Relaxed point defects in Tl2BaO2 (R-3m)

Each is one defect in a periodic cell, named by the atoms that it adds and removes. Nearby atoms may have rearranged, and its site needn't be the most stable one. Unless it was free, the lattice is the bulk crystal's, which may come from another functional.

One O vacancy (Ba10O19Tl20, charge +2), loosely relaxed in r2SCAN+rVV10:
49
Lattice="-9.3675 3.245 0 -1.8735 5.4083 -9.1444 -1.8735 -7.5716 -9.1444" pbc="T T T"
O -11.254 0.01 -16.687
O -7.479 0.087 -16.697
Tl -9.423 -1.121 -15.235
Tl -5.634 -1.056 -15.243
Tl -11.243 2.108 -15.236
Tl -7.497 -2.198 -12.255
Tl -3.711 -2.155 -12.255
Tl -11.186 -2.178 -12.236
Tl -9.325 1.082 -12.19
Tl -5.603 1.145 -12.211
Tl -7.481 4.325 -12.184
Tl -11.251 4.361 -12.201
O -5.594 -3.284 -10.762
O -9.368 -3.249 -10.777
O -11.248 6.476 -10.76
O -11.211 0.028 -10.726
O -7.428 -0.017 -10.709
O -3.735 -0.021 -10.724
O -9.448 3.204 -10.692
O -5.639 3.263 -10.711
Ba -5.647 -1.071 -9.267
Ba -7.507 -4.361 -9.187
Ba -3.724 -4.39 -9.247
Ba -9.34 -1.104 -9.156
Ba -11.212 2.182 -9.208
Ba -3.752 2.18 -9.152
Ba -7.486 2.166 -9.088
Ba -9.377 5.421 -9.126
Ba -5.636 5.422 -9.11
O -7.427 -2.21 -7.563
O -5.584 1.04 -7.557
O -1.832 -5.371 -7.538
O -9.404 1.041 -7.538
O -1.933 1.063 -7.522
O -7.504 4.338 -7.527
O -3.749 4.354 -7.545
Tl -1.686 -3.355 -6.069
Tl -5.755 -3.34 -6.093
Tl -7.412 -0.052 -6.1
Tl -9.41 3.218 -6.07
Tl -5.644 3.305 -6.08
Tl -1.896 3.298 -6.083
Tl -3.751 0.215 -6.05
Tl -7.489 2.142 -3.08
Tl -3.762 2.144 -3.07
Tl -1.876 -1.071 -3.048
O -5.62 1.045 -1.611
O -1.884 1.141 -1.564
Ba -9.362 3.236 -0.01

One O vacancy (Ba10O19Tl20), loosely relaxed in r2SCAN+rVV10:
49
Lattice="-9.3675 3.245 0 -1.8735 5.4083 -9.1444 -1.8735 -7.5716 -9.1444" pbc="T T T"
O -11.218 0.016 -16.687
O -7.497 0.006 -16.7
Tl -5.611 -1.05 -15.251
Tl -9.383 -1.058 -15.223
Tl -11.223 2.185 -15.233
Tl -11.217 -2.18 -12.222
Tl -7.464 -2.166 -12.211
Tl -3.743 -2.175 -12.236
Tl -5.588 1.121 -12.186
Tl -9.278 1.155 -12.215
Tl -7.495 4.329 -12.155
Tl -11.277 4.377 -12.248
O -9.372 -3.26 -10.754
O -11.237 6.463 -10.753
O -5.61 -3.177 -10.698
O -11.292 -0.025 -10.731
O -7.424 -0.021 -10.707
O -3.759 -0.001 -10.748
O -9.336 3.227 -10.66
O -5.602 3.255 -10.712
Ba -11.205 2.176 -9.251
Ba -3.778 -4.376 -9.221
Ba -7.49 -4.327 -9.153
Ba -9.381 -1.073 -9.168
Ba -5.629 -1.045 -9.176
Ba -7.465 2.158 -9.097
Ba -3.731 2.161 -9.118
Ba -9.351 5.426 -9.127
Ba -5.624 5.394 -9.097
Ba -11.226 8.624 -9.128
O -1.898 -5.416 -7.616
O -7.495 -2.143 -7.589
O -9.389 1.098 -7.604
O -1.851 1.067 -7.577
O -5.597 1.099 -7.522
O -7.503 4.33 -7.535
O -3.734 4.325 -7.537
Tl -5.649 -3.262 -6.082
Tl -1.825 -3.28 -6.107
Tl -7.525 -0.035 -6.103
Tl -3.758 -0.035 -6.067
Tl -9.41 3.22 -6.109
Tl -5.621 3.22 -6.056
Tl -1.903 3.216 -6.083
Tl -3.765 2.109 -3.1
Tl -7.493 2.159 -3.058
Tl -1.876 -1.069 -3.019
O -5.589 1.07 -1.605
O -1.883 1.086 -1.558

One O vacancy (Ba10O19Tl20, charge -2), loosely relaxed in r2SCAN+rVV10:
49
Lattice="-9.3675 3.245 0 -1.8735 5.4083 -9.1444 -1.8735 -7.5716 -9.1444" pbc="T T T"
O -11.27 -0.024 -16.674
O -7.634 -0.191 -16.603
Tl -9.403 -1.122 -15.19
Tl -5.666 -1.15 -15.171
Tl -11.337 2.287 -15.19
Tl -11.374 4.43 -12.491
Tl -9.108 1.137 -12.385
Tl -5.465 1.175 -12.394
Tl -7.474 4.256 -12.258
Tl -3.79 -2.271 -12.147
Tl -7.475 -2.153 -12.117
Tl -11.43 -2.084 -12.102
O -5.458 3.253 -10.847
O -11.244 6.505 -10.818
O -9.388 -3.269 -10.689
O -3.787 -0.077 -10.71
O -9.009 3.268 -10.707
O -2.282 -3.372 -10.579
O -5.684 -3.268 -10.637
O -7.395 -0.222 -10.578
Ba -11.019 2.22 -9.486
Ba -9.486 -1.033 -9.222
Ba -7.306 2.084 -9.226
Ba -3.659 2.112 -9.187
Ba -9.299 5.439 -9.231
Ba -5.591 -1.136 -9.115
Ba -5.635 5.354 -9.139
Ba -1.903 5.396 -9.132
Ba -7.535 -4.286 -9.021
Ba -3.881 -4.333 -8.889
O -1.757 1.043 -7.748
O -9.223 1.175 -7.716
O -7.709 -2.048 -7.557
O -7.503 4.267 -7.593
O -3.744 4.258 -7.554
O -1.93 -5.487 -7.539
O -5.499 1.046 -7.521
Tl -9.339 3.243 -6.225
Tl -1.865 -3.014 -6.14
Tl -7.632 0.019 -6.142
Tl -3.703 -0.035 -6.051
Tl -1.847 3.146 -6.141
Tl -5.583 3.166 -6.089
Tl -5.716 -3.107 -5.924
Tl -1.807 -1.065 -3.057
Tl -7.464 2.271 -3.058
Tl -3.758 2.158 -2.944
O -5.562 1.201 -1.572
O -1.927 1.19 -1.387

One O vacancy (Ba10O19Tl20, charge -4), loosely relaxed in r2SCAN+rVV10:
49
Lattice="-9.3675 3.245 0 -1.8735 5.4083 -9.1444 -1.8735 -7.5716 -9.1444" pbc="T T T"
O -7.567 -0.197 -16.853
O -11.135 -0.027 -16.81
Tl -9.275 -1.027 -15.33
Tl -5.66 -1.044 -15.325
Tl -11.157 2.269 -15.198
Tl -11.202 -2.142 -12.24
Tl -9.439 1.141 -12.226
Tl -11.144 4.272 -12.153
Tl -3.84 -2.103 -12.053
Tl -7.332 -2.027 -12.113
Tl -5.477 1.079 -12.128
O -9.372 -3.236 -10.789
O -5.312 3.058 -10.687
O -11.49 0.006 -10.568
O -7.403 -0.001 -10.59
O -3.836 -0.004 -10.597
O -11.087 6.4 -10.619
O -5.626 -2.896 -10.478
O -9.775 2.959 -10.515
Ba -3.911 -4.515 -9.343
Ba -7.556 2.261 -9.315
Ba -9.178 5.35 -9.328
Ba -5.554 5.271 -9.297
Ba -7.469 -4.295 -9.221
Ba -9.478 -0.993 -9.188
Ba -11.174 8.6 -9.16
Ba -2.044 -1.099 -8.922
Ba -5.695 -0.935 -8.863
Ba -3.642 2.077 -8.914
O -2.023 -5.397 -7.734
O -9.37 1.195 -7.664
O -7.699 -2.131 -7.625
O -5.873 1.42 -7.586
O -7.377 4.386 -7.574
O -3.691 4.371 -7.59
O -10.846 4.535 -7.625
Tl -9.443 3.281 -6.102
Tl -5.716 3.291 -6.112
Tl -1.649 3.261 -6.135
Tl -1.882 -3.423 -5.959
Tl -7.623 0.182 -5.989
Tl -3.849 -0.512 -5.871
Tl -5.881 -3.028 -5.767
Tl -3.647 1.807 -3.467
Tl -5.487 -1.001 -3.273
Tl -1.805 -1.242 -3.165
Tl -7.503 2.158 -3.11
O -5.426 1.19 -1.775
O -1.777 0.941 -1.709

One O vacancy (Ba10O19Tl20, charge -3, atomic moments summing to 0.4 μB), relaxed in r2SCAN+rVV10:
49
Lattice="-9.3675 3.245 0 -1.8735 5.4083 -9.1444 -1.8735 -7.5716 -9.1444" pbc="T T T"
O -11.294 -0.067 -16.699
O -7.652 -0.268 -16.647
Tl -9.398 -1.229 -15.236
Tl -5.683 -1.102 -15.173
Tl -11.384 2.253 -15.178
Tl -11.361 4.496 -12.565
Tl -8.999 1.123 -12.375
Tl -5.361 1.189 -12.425
Tl -7.444 4.186 -12.35
Tl -3.895 -2.235 -12.097
Tl -11.462 -2.061 -12.106
Tl -7.476 -2.124 -12.046
O -5.447 3.234 -10.884
O -11.221 6.475 -10.864
O -8.937 3.231 -10.752
O -9.398 -3.251 -10.661
O -2.29 -3.337 -10.573
O -3.854 -0.14 -10.64
O -5.695 -3.214 -10.532
O -7.456 -0.24 -10.5
Ba -11.013 2.233 -9.539
Ba -9.282 5.419 -9.288
Ba -9.54 -1.021 -9.172
Ba -7.281 2.069 -9.219
Ba -3.656 2.099 -9.236
Ba -5.642 5.344 -9.216
Ba -1.914 5.355 -9.172
Ba -5.635 -1.134 -8.986
Ba -7.548 -4.258 -8.929
Ba -3.887 -4.343 -8.882
O -1.768 1.048 -7.774
O -9.245 1.233 -7.766
O -1.937 -5.591 -7.56
O -3.763 4.219 -7.606
O -7.503 4.27 -7.637
O -7.795 -1.99 -7.499
O -5.465 1.106 -7.5
Tl -9.355 3.206 -6.26
Tl -1.851 3.156 -6.159
Tl -1.998 -3.03 -6.104
Tl -7.67 0.008 -6.095
Tl -5.542 3.195 -6.105
Tl -3.654 0.095 -6.04
Tl -5.443 -3.196 -5.805
Tl -1.801 -1.127 -3.16
Tl -3.775 2.215 -2.952
Tl -7.385 2.307 -3.046
O -5.579 1.315 -1.51
O -1.918 1.235 -1.371

One O vacancy (Ba10O19Tl20, charge -1, atomic moments summing to 0.4 μB), relaxed in r2SCAN+rVV10:
49
Lattice="-9.3675 3.245 0 -1.8735 5.4083 -9.1444 -1.8735 -7.5716 -9.1444" pbc="T T T"
O -11.259 -0.02 -16.686
O -7.586 -0.086 -16.615
Tl -9.411 -1.093 -15.204
Tl -5.635 -1.091 -15.203
Tl -11.286 2.251 -15.222
Tl -11.315 4.417 -12.379
Tl -5.529 1.127 -12.266
Tl -9.145 1.177 -12.341
Tl -7.477 -2.173 -12.169
Tl -3.76 -2.238 -12.185
Tl -7.458 4.328 -12.198
Tl -11.324 -2.132 -12.146
O -5.533 3.259 -10.765
O -11.248 6.487 -10.793
O -9.382 -3.271 -10.73
O -5.658 -3.244 -10.67
O -7.386 -0.091 -10.681
O -3.77 -0.045 -10.732
O -9.145 3.224 -10.701
O -11.498 -0.101 -10.633
Ba -11.105 2.19 -9.392
Ba -5.61 -1.096 -9.157
Ba -9.437 -1.049 -9.219
Ba -3.702 2.135 -9.156
Ba -9.33 5.411 -9.195
Ba -7.529 -4.307 -9.074
Ba -7.381 2.131 -9.146
Ba -5.641 5.372 -9.096
Ba -1.877 5.396 -9.125
Ba -3.842 -4.36 -9.038
O -9.308 1.128 -7.664
O -1.814 1.052 -7.661
O -1.908 -5.442 -7.578
O -7.616 -2.088 -7.583
O -7.512 4.298 -7.557
O -5.546 1.065 -7.533
O -3.739 4.296 -7.539
Tl -9.376 3.222 -6.167
Tl -1.851 -3.123 -6.139
Tl -7.561 -0.013 -6.12
Tl -3.688 -0.044 -6.088
Tl -5.588 3.172 -6.069
Tl -1.87 3.185 -6.107
Tl -5.682 -3.175 -6.03
Tl -7.481 2.201 -3.062
Tl -1.865 -1.037 -3.028
Tl -3.764 2.138 -3.015
O -5.578 1.136 -1.573
O -1.917 1.127 -1.464

One O vacancy (Ba10O19Tl20, charge +1, atomic moments summing to 0.4 μB), loosely relaxed in r2SCAN+rVV10:
49
Lattice="-9.3675 3.245 0 -1.8735 5.4083 -9.1444 -1.8735 -7.5716 -9.1444" pbc="T T T"
O -11.237 0.015 -16.685
O -7.49 0.044 -16.701
Tl -9.397 -1.093 -15.231
Tl -5.624 -1.052 -15.239
Tl -11.24 2.149 -15.238
Tl -11.202 -2.177 -12.223
Tl -7.475 -2.181 -12.225
Tl -3.723 -2.163 -12.235
Tl -9.298 1.115 -12.19
Tl -5.592 1.131 -12.199
Tl -7.489 4.328 -12.171
Tl -11.25 4.367 -12.216
O -9.369 -3.255 -10.766
O -11.249 6.471 -10.754
O -5.603 -3.232 -10.73
O -11.247 0.003 -10.729
O -7.427 -0.016 -10.705
O -3.749 -0.004 -10.73
O -9.377 3.22 -10.671
O -5.621 3.257 -10.711
Ba -3.747 -4.371 -9.233
Ba -7.502 -4.338 -9.171
Ba -9.363 -1.09 -9.164
Ba -5.635 -1.066 -9.217
Ba -11.211 2.174 -9.229
Ba -7.469 2.159 -9.091
Ba -3.745 2.175 -9.13
Ba -9.369 5.43 -9.122
Ba -5.631 5.403 -9.103
Ba -11.225 8.637 -9.144
O -1.87 -5.395 -7.58
O -7.466 -2.177 -7.576
O -9.39 1.069 -7.573
O -5.59 1.072 -7.535
O -1.893 1.063 -7.549
O -7.507 4.333 -7.533
O -3.739 4.346 -7.54
Tl -5.694 -3.295 -6.101
Tl -1.782 -3.301 -6.11
Tl -7.465 -0.044 -6.101
Tl -3.751 0.068 -6.08
Tl -9.412 3.218 -6.089
Tl -5.63 3.259 -6.066
Tl -1.897 3.261 -6.083
Tl -3.765 2.128 -3.071
Tl -7.491 2.154 -3.06
Tl -1.883 -1.068 -3.036
O -5.605 1.055 -1.598
O -1.886 1.109 -1.557
